Relaxed structures: Fm-3m ErAs(100) on I41/amd ScVO4(110)

7 cells of ErAs(100) on 4 of ScVO4(110), with [001] along [1-1-1]; the film is strained by +4.1% and −2.3% in the plane and +0.0% along its normal. The learned potential PET-MAD placed the film on the substrate, for up to three pairs of terminations. DFT then relaxed up to 6 Å on each side of the interface, with the rest of the substrate held and the rest of the film rigid, and the same atoms of each slab alone.

The interface (35 As, 35 Er, 128 O, 32 Sc and 32 V atoms), relaxed in r2SCAN+rVV10:
262
Lattice="5.6838 0 0 1.8012 20.6245 0 0 0 46.08" pbc="T T F"
O 4.35 1.105 6.82
O 4.649 4.062 6.817
O 1.959 6.261 6.82
O 2.258 9.218 6.817
O 5.251 11.417 6.82
O 5.55 14.374 6.817
O 2.859 16.573 6.82
O 3.158 19.53 6.817
V 4.491 2.584 7.655
V 2.1 7.74 7.655
V 5.392 12.896 7.655
V 3 18.052 7.655
Sc 2.845 0.009 7.912
Sc 0.453 5.165 7.912
Sc 3.745 10.321 7.912
Sc 1.353 15.477 7.912
O 3.073 2.284 8.624
O 5.895 2.877 8.641
O 0.681 7.44 8.624
O 3.504 8.033 8.641
O 3.973 12.596 8.624
O 6.796 13.19 8.641
O 1.581 17.752 8.624
O 4.404 18.346 8.641
O 1.391 0.424 9.275
O 1.902 4.738 9.277
O 4.683 5.58 9.275
O 5.195 9.895 9.277
O 2.292 10.736 9.275
O 2.803 15.051 9.277
O 5.584 15.892 9.275
O 6.095 20.207 9.277
Sc 1.649 2.58 10.125
Sc 4.941 7.736 10.125
Sc 2.549 12.893 10.125
Sc 5.842 18.049 10.125
V 0.002 0.001 10.18
V 3.294 5.157 10.18
V 0.902 10.313 10.18
V 4.195 15.47 10.18
O 5.491 1.397 11.107
O 3.491 3.754 11.098
O 3.099 6.554 11.107
O 1.099 8.91 11.098
O 6.391 11.71 11.107
O 4.392 14.066 11.098
O 4 16.866 11.107
O 2 19.222 11.098
O 2.659 1.418 11.636
O 0.637 3.737 11.64
O 5.951 6.574 11.636
O 3.929 8.893 11.64
O 3.559 11.73 11.636
O 1.537 14.049 11.64
O 6.851 16.886 11.636
O 4.83 19.205 11.64
V 2.842 0 12.564
Sc 4.488 2.578 12.564
V 0.45 5.156 12.564
Sc 2.096 7.734 12.564
V 3.743 10.312 12.564
Sc 5.389 12.89 12.564
V 1.351 15.468 12.564
Sc 2.997 18.047 12.564
O 4.21 0.423 13.49
O 4.766 4.733 13.49
O 1.818 5.579 13.49
O 2.374 9.889 13.49
O 5.111 10.735 13.49
O 5.667 15.045 13.49
O 2.719 15.892 13.49
O 3.275 20.201 13.49
O 0.278 2.155 14.034
O 3.014 3.001 14.034
O 3.57 7.311 14.034
O 6.306 8.157 14.034
O 1.179 12.467 14.034
O 3.915 13.313 14.034
O 4.471 17.623 14.034
O 7.207 18.47 14.034
Sc 0 0 14.96
V 1.646 2.578 14.96
Sc 3.292 5.156 14.96
V 4.938 7.734 14.96
Sc 0.901 10.312 14.96
V 2.547 12.89 14.96
Sc 4.193 15.468 14.96
V 5.839 18.047 14.96
O 1.838 1.159 15.885
O 1.454 3.997 15.885
O 5.13 6.315 15.885
O 4.747 9.153 15.885
O 2.739 11.471 15.885
O 2.355 14.309 15.885
O 6.031 16.627 15.885
O 5.647 19.466 15.885
O 4.68 1.159 16.43
O 4.296 3.997 16.43
O 2.288 6.315 16.43
O 1.905 9.153 16.43
O 5.58 11.471 16.43
O 5.197 14.309 16.43
O 3.189 16.627 16.43
O 2.805 19.466 16.43
Sc 2.842 0 17.355
V 4.488 2.578 17.355
Sc 0.45 5.156 17.355
V 2.096 7.734 17.355
Sc 3.743 10.312 17.355
V 5.389 12.89 17.355
Sc 1.351 15.468 17.355
V 2.997 18.047 17.355
O 3.12 2.155 18.28
O 5.856 3.001 18.28
O 0.728 7.311 18.28
O 3.465 8.157 18.28
O 4.021 12.467 18.28
O 6.757 13.313 18.28
O 1.629 17.623 18.28
O 4.365 18.47 18.28
O 1.368 0.423 18.825
O 1.924 4.733 18.825
O 4.66 5.579 18.825
O 5.216 9.889 18.825
O 2.269 10.735 18.825
O 2.825 15.045 18.825
O 5.561 15.892 18.825
O 6.117 20.201 18.825
V 0 0 19.75
Sc 1.646 2.578 19.75
V 3.292 5.156 19.75
Sc 4.938 7.734 19.75
V 0.901 10.312 19.75
Sc 2.547 12.89 19.75
V 4.193 15.468 19.75
Sc 5.839 18.047 19.75
O 1.077 8.857 20.63
O 4.005 16.926 20.625
O 5.553 1.46 20.671
O 3.424 3.697 20.672
O 3.059 6.568 20.674
O 6.389 11.693 20.729
O 4.39 14.091 20.734
O 2.042 19.211 20.674
O 2.71 1.281 21.162
O 0.583 3.871 21.165
O 3.968 8.968 21.159
O 3.576 11.804 21.213
O 1.523 13.972 21.225
O 6.77 16.795 21.152
O 5.856 6.6 21.338
O 4.933 19.18 21.347
Sc 4.494 2.584 22.123
Sc 1.971 7.737 22.1
V 3.748 10.364 22.085
V 7.015 15.416 22.086
Sc 3.151 18.051 22.118
V 2.98 0.016 22.239
V 6.009 5.146 22.237
Sc 5.386 12.885 22.234
O 2.325 9.982 22.913
O 2.757 15.835 22.902
O 4.512 0.437 22.974
O 4.474 4.742 22.975
O 5.092 10.844 23.063
O 5.686 14.926 23.079
O 1.659 5.67 23.203
O 3.454 20.113 23.212
O 3.528 7.395 23.427
O 7.247 18.413 23.4
O 2.906 2.209 23.581
O 0.387 2.966 23.592
O 6.348 8.408 23.71
O 4.454 17.357 23.745
O 1.098 12.56 24.017
O 3.96 13.207 23.979
Sc 3.301 5.525 24.44
V 4.842 7.929 24.405
Sc 0.946 10.443 24.383
Sc 4.108 15.323 24.352
V 5.972 17.857 24.415
Sc 1.802 20.275 24.435
V 1.651 2.587 24.611
V 2.541 12.88 24.955
O 5.066 6.497 25.328
O 5.744 19.296 25.33
O 0.868 1.178 25.412
O 2.445 3.99 25.413
O 4.306 9.157 25.357
O 2.601 11.109 25.38
O 2.487 14.649 25.384
O 6.596 16.684 25.377
Er 3.033 9.906 27.216
Er 2.105 15.886 27.224
As 2.78 6.927 27.408
As 4.943 15.727 27.437
As 2.345 18.873 27.424
Er 5.665 6.841 27.483
As 5.873 10.071 27.462
Er 5.143 18.953 27.485
Er 0.395 1.167 27.602
As 3.259 1.161 27.563
Er 2.927 3.999 27.6
As 5.747 4.009 27.564
As 2.567 12.888 27.567
Er 5.407 12.898 27.69
Er 2.853 7.012 30.317
As 2.789 9.944 30.31
Er 5.62 9.905 30.322
As 2.335 15.846 30.309
Er 5.187 15.888 30.316
Er 2.27 18.782 30.318
As 0.342 1.1 30.433
Er 3.175 1.119 30.384
Er 5.832 4.049 30.384
As 2.981 4.071 30.431
As 5.689 7.005 30.357
Er 2.563 12.895 30.402
As 5.404 12.898 30.394
As 5.119 18.787 30.358
Er 0.315 1.111 33.216
As 3.157 1.111 33.216
Er 3.008 4.057 33.216
As 5.85 4.057 33.216
As 2.859 7.004 33.216
Er 5.701 7.004 33.216
Er 2.711 9.95 33.216
As 5.552 9.95 33.216
As 2.562 12.896 33.216
Er 5.404 12.896 33.216
Er 2.413 15.843 33.216
As 5.255 15.843 33.216
As 2.264 18.789 33.216
Er 5.106 18.789 33.216
As 0.313 1.113 36.101
Er 3.155 1.112 36.134
As 3.006 4.059 36.101
Er 5.849 4.059 36.134
Er 2.858 7.005 36.134
As 5.699 7.006 36.101
As 2.709 9.952 36.101
Er 5.551 9.951 36.134
Er 2.561 12.898 36.134
As 5.402 12.899 36.101
As 2.411 15.845 36.101
Er 5.254 15.844 36.134
Er 2.264 18.791 36.134
As 5.104 18.791 36.101
Er 0.312 1.114 38.926
Er 3.005 4.06 38.926
Er 5.698 7.007 38.926
Er 2.708 9.953 38.926
Er 5.401 12.899 38.926
Er 2.411 15.846 38.926
Er 5.104 18.792 38.926
As 3.155 1.114 39.074
As 5.848 4.061 39.074
As 2.858 7.007 39.074
As 5.551 9.954 39.074
As 2.561 12.9 39.074
As 5.254 15.846 39.074
As 2.263 18.793 39.074

The strained slab of Fm-3m ErAs(100) alone (35 As and 35 Er atoms), relaxed in r2SCAN+rVV10:
70
Lattice="5.6838 0 0 1.8012 20.6245 0 0 0 25.6" pbc="T T F"
As 3.159 1.108 7.029
As 5.852 4.055 7.029
As 2.861 7.001 7.029
As 5.555 9.947 7.029
As 2.564 12.894 7.029
As 5.257 15.84 7.029
As 2.267 18.787 7.029
Er 0.317 1.108 7.194
Er 3.01 4.055 7.194
Er 5.703 7.001 7.194
Er 2.712 9.947 7.194
Er 5.406 12.894 7.194
Er 2.415 15.84 7.194
Er 5.108 18.786 7.194
Er 3.159 1.108 9.93
Er 5.852 4.054 9.93
Er 2.861 7.001 9.93
Er 5.555 9.947 9.93
Er 2.564 12.893 9.93
Er 5.257 15.84 9.93
Er 2.267 18.786 9.93
As 0.317 1.108 9.961
As 3.01 4.055 9.961
As 5.703 7.001 9.961
As 2.713 9.947 9.961
As 5.406 12.894 9.961
As 2.415 15.84 9.961
As 5.109 18.787 9.961
Er 0.317 1.108 12.8
As 3.159 1.108 12.8
Er 3.01 4.054 12.8
As 5.852 4.054 12.8
As 2.861 7 12.8
Er 5.703 7 12.8
Er 2.713 9.947 12.8
As 5.555 9.947 12.8
As 2.564 12.893 12.8
Er 5.406 12.893 12.8
Er 2.415 15.84 12.8
As 5.257 15.84 12.8
As 2.267 18.786 12.8
Er 5.109 18.786 12.8
As 0.315 1.11 15.685
Er 3.158 1.109 15.718
As 3.008 4.056 15.685
Er 5.851 4.056 15.718
Er 2.86 7.002 15.718
As 5.701 7.003 15.685
As 2.711 9.949 15.685
Er 5.554 9.948 15.718
Er 2.563 12.895 15.718
As 5.404 12.896 15.685
As 2.413 15.842 15.685
Er 5.256 15.841 15.718
Er 2.266 18.787 15.718
As 5.107 18.788 15.685
Er 0.314 1.111 18.509
Er 3.007 4.057 18.509
Er 5.701 7.003 18.509
Er 2.71 9.95 18.509
Er 5.403 12.896 18.509
Er 2.413 15.843 18.509
Er 5.106 18.789 18.509
As 3.158 1.111 18.658
As 5.851 4.058 18.658
As 2.86 7.004 18.658
As 5.553 9.95 18.658
As 2.563 12.897 18.658
As 5.256 15.843 18.658
As 2.265 18.789 18.658
